Relaxed structures: P213 ZrOS(110) on I-42d CuInSe2(110)

2 cells of ZrOS(110) on 2 of CuInSe2(110), with [1-10] along [1-10]; the film is strained by +1.7% and +1.4% in the plane and −1.3% along its normal. The learned potential PET-MAD placed the film on the substrate, for up to three pairs of terminations. DFT then relaxed up to 6 Å on each side of the interface, with the rest of the substrate held and the rest of the film rigid, and the same atoms of each slab alone.

The interface (22 Cu, 22 In, 40 O, 40 S, 44 Se and 40 Zr atoms), relaxed in r2SCAN+rVV10:
208
Lattice="4.7131 6.689 0 -9.4933 6.689 0 0 0 56" pbc="T T F"
Se -6.941 7.616 7.308
Se 0.162 7.616 7.308
Se -2.388 4.078 7.475
Se -4.778 10.767 7.475
In -9.012 6.515 8.18
In -1.908 6.515 8.18
Cu -6.826 9.763 8.197
Cu 0.277 9.763 8.197
Cu -6.184 6.815 9.417
Cu 0.919 6.815 9.417
Se -5.91 4.343 9.521
Se 1.193 4.343 9.521
In -1.187 3.265 9.622
In -3.577 9.954 9.622
Se -3.761 7.378 9.753
Se 3.342 7.378 9.753
Se -7.209 7.451 11.521
Se -0.106 7.451 11.521
In -4.744 3.377 11.644
In 2.359 3.377 11.644
Cu -2.399 6.683 11.628
Cu 4.705 6.683 11.628
Se -2.302 4.273 11.779
Se -4.692 10.962 11.779
Se -1.115 0.937 13.569
Se -3.506 7.626 13.569
Cu -1.195 3.345 13.693
In -5.942 6.689 13.693
In 1.161 6.689 13.693
Cu -3.585 10.034 13.693
Se 1.099 4.08 13.816
Se -1.291 10.769 13.816
Se -2.453 4.08 15.615
Se -4.843 10.769 15.615
In 0 0 15.738
Cu -4.747 3.344 15.738
Cu 2.357 3.344 15.738
In -2.39 6.689 15.738
Se -7.057 7.626 15.862
Se 0.046 7.626 15.862
Se -5.862 4.282 17.66
Se 1.241 4.282 17.66
In -1.195 3.345 17.784
Cu -5.942 6.689 17.784
Cu 1.161 6.689 17.784
In -3.585 10.034 17.784
Se -3.648 7.424 17.908
Se 3.455 7.424 17.908
Se -7.199 7.424 19.706
Se -0.096 7.424 19.706
Cu 0 0 19.83
In -4.747 3.344 19.83
In 2.357 3.344 19.83
Cu -2.39 6.689 19.83
Se -2.31 4.282 19.953
Se -4.701 10.971 19.953
Se -1.115 0.937 21.752
Se -3.506 7.626 21.752
Cu -1.195 3.345 21.875
In -5.942 6.689 21.875
In 1.161 6.689 21.875
Cu -3.585 10.034 21.875
Se 1.099 4.08 21.999
Se -1.291 10.769 21.999
Se -2.437 4.08 23.813
Se -4.875 10.792 23.755
In -0.002 0.028 23.938
Cu -4.726 3.35 23.909
Cu 2.343 3.327 23.915
In -2.393 6.683 23.905
Se 0.038 7.632 24.035
Se -7.056 7.622 24.063
Se -5.881 4.361 25.778
In -3.542 9.985 25.832
Se 1.309 4.258 25.855
Cu 1.16 6.651 25.938
In -1.143 3.416 25.985
Se -3.701 7.402 26.046
Cu -6.052 6.77 26.106
Se 3.401 7.504 26.063
In -0.145 9.825 27.806
Se -0.088 7.312 27.853
Se -4.655 11.12 27.891
Cu -0.189 0.176 28.089
Cu -2.527 6.784 28.1
Se -7.314 7.408 28.075
In -7.028 10.017 28.095
Se -2.5 4.245 28.154
S 0.525 4.407 29.451
S -4.181 7.818 29.458
S -1.494 10.338 29.923
S 3.263 6.936 29.961
O -6.19 10.164 30.247
Zr -1.417 2.726 30.297
Zr -6.143 6.195 30.288
O -1.391 6.764 30.355
Zr 0.536 7.023 30.647
Zr -4.214 10.347 30.644
O 1.268 9.039 30.727
O -3.433 12.349 30.796
O -4.456 5.591 31.327
O 0.286 2.238 31.368
Zr -2.91 7.038 31.547
Zr 1.808 3.693 31.579
Zr -4.323 3.663 32.09
S -1.846 4.472 32.14
O 1.199 5.644 32.088
Zr -9.079 6.982 32.079
S -6.591 7.866 32.146
O -3.511 9.023 32.088
S -0.608 7.957 32.822
S -5.384 11.262 32.792
S 2.891 7.905 33.409
S -1.843 11.261 33.412
S 0.925 3.479 34.124
O -3.802 3.592 34.103
Zr 0.92 6.087 34.107
S -3.823 6.829 34.111
O -8.554 6.916 34.096
Zr -3.82 9.426 34.103
Zr -1.779 3.69 34.679
Zr -6.525 7.034 34.681
O -0.997 5.632 34.855
O -5.743 8.976 34.855
O 2.566 5.652 35.331
O -2.18 8.996 35.331
Zr 4.131 7.039 35.52
Zr -0.616 10.384 35.52
O -1.143 2.297 36.093
O -5.89 5.642 36.093
Zr -1.959 7.039 36.063
S 0.495 7.911 36.078
Zr -6.705 10.383 36.063
S -4.251 11.256 36.078
S -3.01 4.557 36.747
S -7.757 7.901 36.747
S 0.548 4.562 37.415
S -4.199 7.907 37.415
Zr -1.439 2.741 38.103
Zr -6.185 6.085 38.103
S 3.28 6.826 38.086
O -1.445 6.907 38.073
S -1.467 10.17 38.086
O -6.191 10.252 38.073
Zr 0.579 7.033 38.644
Zr -4.168 10.378 38.644
O 1.36 8.976 38.838
O -3.387 12.321 38.838
O 0.21 2.307 39.314
O -4.537 5.652 39.314
Zr 1.774 3.695 39.504
Zr -2.972 7.039 39.504
Zr -4.315 3.694 40.047
Zr -9.062 7.039 40.047
S -1.861 4.567 40.061
O 1.214 5.642 40.076
S -6.608 7.911 40.061
O -3.533 8.986 40.076
S -0.653 7.901 40.731
S -5.4 11.246 40.731
S 2.905 7.906 41.398
S -1.842 11.251 41.398
S 0.923 3.481 42.07
O -3.801 3.563 42.056
Zr 0.918 6.085 42.087
S -3.823 6.826 42.07
O -8.548 6.907 42.056
Zr -3.829 9.43 42.087
Zr -1.778 3.689 42.628
Zr -6.524 7.033 42.628
O -0.997 5.632 42.822
O -5.743 8.976 42.822
O 2.566 5.652 43.298
O -2.18 8.996 43.298
Zr 4.131 7.039 43.487
Zr -0.616 10.384 43.487
Zr -1.93 7.05 44.028
S 0.496 7.896 44.048
Zr -6.676 10.394 44.028
S -4.25 11.241 44.048
O -1.139 2.315 44.053
O -5.886 5.66 44.053
S -3.029 4.578 44.758
S -7.776 7.923 44.758
S 0.54 4.546 45.338
S -4.207 7.891 45.338
S 3.291 6.854 45.999
S -1.456 10.198 45.999
Zr -1.387 2.806 46.066
Zr -6.133 6.151 46.066
O -1.443 6.918 46.067
O -6.189 10.262 46.067
Zr 0.573 6.942 46.735
O 1.459 8.899 46.725
Zr -4.173 10.286 46.735
O -3.288 12.244 46.725
O 0.076 2.384 47.447
Zr 1.764 3.73 47.419
O -4.67 5.729 47.447
Zr -2.982 7.074 47.419
Zr -4.273 3.623 47.691
Zr -9.02 6.968 47.691
O 1.19 5.524 47.975
O -3.557 8.868 47.975
S -2.054 4.597 48.226
S -6.8 7.942 48.226
S -0.577 8.208 48.727
S -5.324 11.553 48.727

The strained slab of P213 ZrOS(110) alone (40 O, 40 S and 40 Zr atoms), relaxed in r2SCAN+rVV10:
120
Lattice="4.7131 6.689 0 -9.4933 6.689 0 0 0 33.6" pbc="T T F"
S 0.27 4.382 7.167
S -4.477 7.727 7.167
S 3.196 6.973 7.664
S -1.55 10.318 7.664
O -1.341 6.974 7.9
O -6.087 10.318 7.9
Zr -1.33 2.708 8.183
Zr -6.077 6.053 8.183
O 1.255 9.055 8.445
O -3.492 12.399 8.444
Zr 0.55 7.022 8.451
Zr -4.196 10.367 8.451
Zr 1.869 3.723 9.129
Zr -2.878 7.067 9.129
O 0.318 2.23 9.164
O -4.429 5.574 9.164
Zr -4.346 3.61 9.811
O 1.213 5.635 9.81
Zr -9.093 6.954 9.811
O -3.533 8.98 9.81
S -1.874 4.542 9.873
S -6.621 7.887 9.873
S -0.636 7.91 10.543
S -5.383 11.254 10.543
S 2.88 7.918 11.121
S -1.866 11.262 11.121
S 0.938 3.484 11.824
O -3.813 3.559 11.828
Zr 0.925 6.055 11.838
S -3.808 6.829 11.824
O -8.56 6.904 11.828
Zr -3.821 9.4 11.838
Zr -1.776 3.697 12.403
Zr -6.522 7.041 12.403
O -0.993 5.63 12.579
O -5.74 8.975 12.579
O 2.57 5.65 13.055
O -2.177 8.995 13.055
Zr 4.135 7.038 13.245
Zr -0.612 10.382 13.245
O -1.139 2.296 13.817
O -5.886 5.64 13.817
Zr -1.955 7.037 13.788
S 0.499 7.91 13.802
Zr -6.702 10.382 13.788
S -4.248 11.254 13.802
S -3.006 4.555 14.472
S -7.753 7.9 14.472
S 0.552 4.56 15.139
S -4.195 7.905 15.139
Zr -1.435 2.739 15.828
Zr -6.182 6.084 15.828
S 3.283 6.824 15.811
O -1.441 6.905 15.798
O -6.187 10.25 15.798
S -1.463 10.168 15.811
Zr 0.583 7.032 16.369
Zr -4.164 10.376 16.369
O 1.364 8.975 16.563
O -3.383 12.319 16.563
O 0.213 2.306 17.039
O -4.533 5.65 17.039
Zr 1.778 3.693 17.228
Zr -2.969 7.038 17.228
Zr -4.312 3.692 17.771
S -1.857 4.565 17.786
O 1.217 5.64 17.801
Zr -9.058 7.037 17.771
S -6.604 7.91 17.786
O -3.529 8.985 17.801
S -0.65 7.9 18.456
S -5.396 11.244 18.456
S 2.908 7.905 19.123
S -1.838 11.249 19.123
S 0.927 3.479 19.795
O -3.797 3.561 19.781
Zr 0.921 6.084 19.811
S -3.82 6.824 19.795
O -8.544 6.905 19.781
Zr -3.825 9.428 19.811
Zr -1.774 3.687 20.353
Zr -6.521 7.032 20.353
O -0.993 5.63 20.546
O -5.74 8.975 20.546
O 2.57 5.65 21.022
O -2.177 8.995 21.022
Zr 4.135 7.038 21.212
Zr -0.612 10.382 21.212
O -1.135 2.313 21.778
O -5.882 5.658 21.778
Zr -1.926 7.048 21.753
S 0.5 7.895 21.773
Zr -6.673 10.393 21.753
S -4.247 11.239 21.773
S -3.026 4.577 22.483
S -7.772 7.921 22.483
S 0.544 4.545 23.063
S -4.203 7.889 23.063
S 3.295 6.852 23.724
S -1.452 10.197 23.724
Zr -1.383 2.804 23.791
Zr -6.13 6.149 23.791
O -1.439 6.916 23.791
O -6.186 10.261 23.791
O 1.463 8.898 24.449
O -3.284 12.242 24.449
Zr 0.577 6.94 24.46
Zr -4.17 10.285 24.46
Zr 1.768 3.728 25.144
Zr -2.978 7.072 25.144
O 0.08 2.383 25.172
O -4.667 5.727 25.172
Zr -4.269 3.622 25.416
Zr -9.016 6.966 25.416
O 1.194 5.522 25.7
O -3.553 8.866 25.7
S -2.05 4.596 25.95
S -6.796 7.94 25.95
S -0.573 8.207 26.452
S -5.32 11.551 26.452
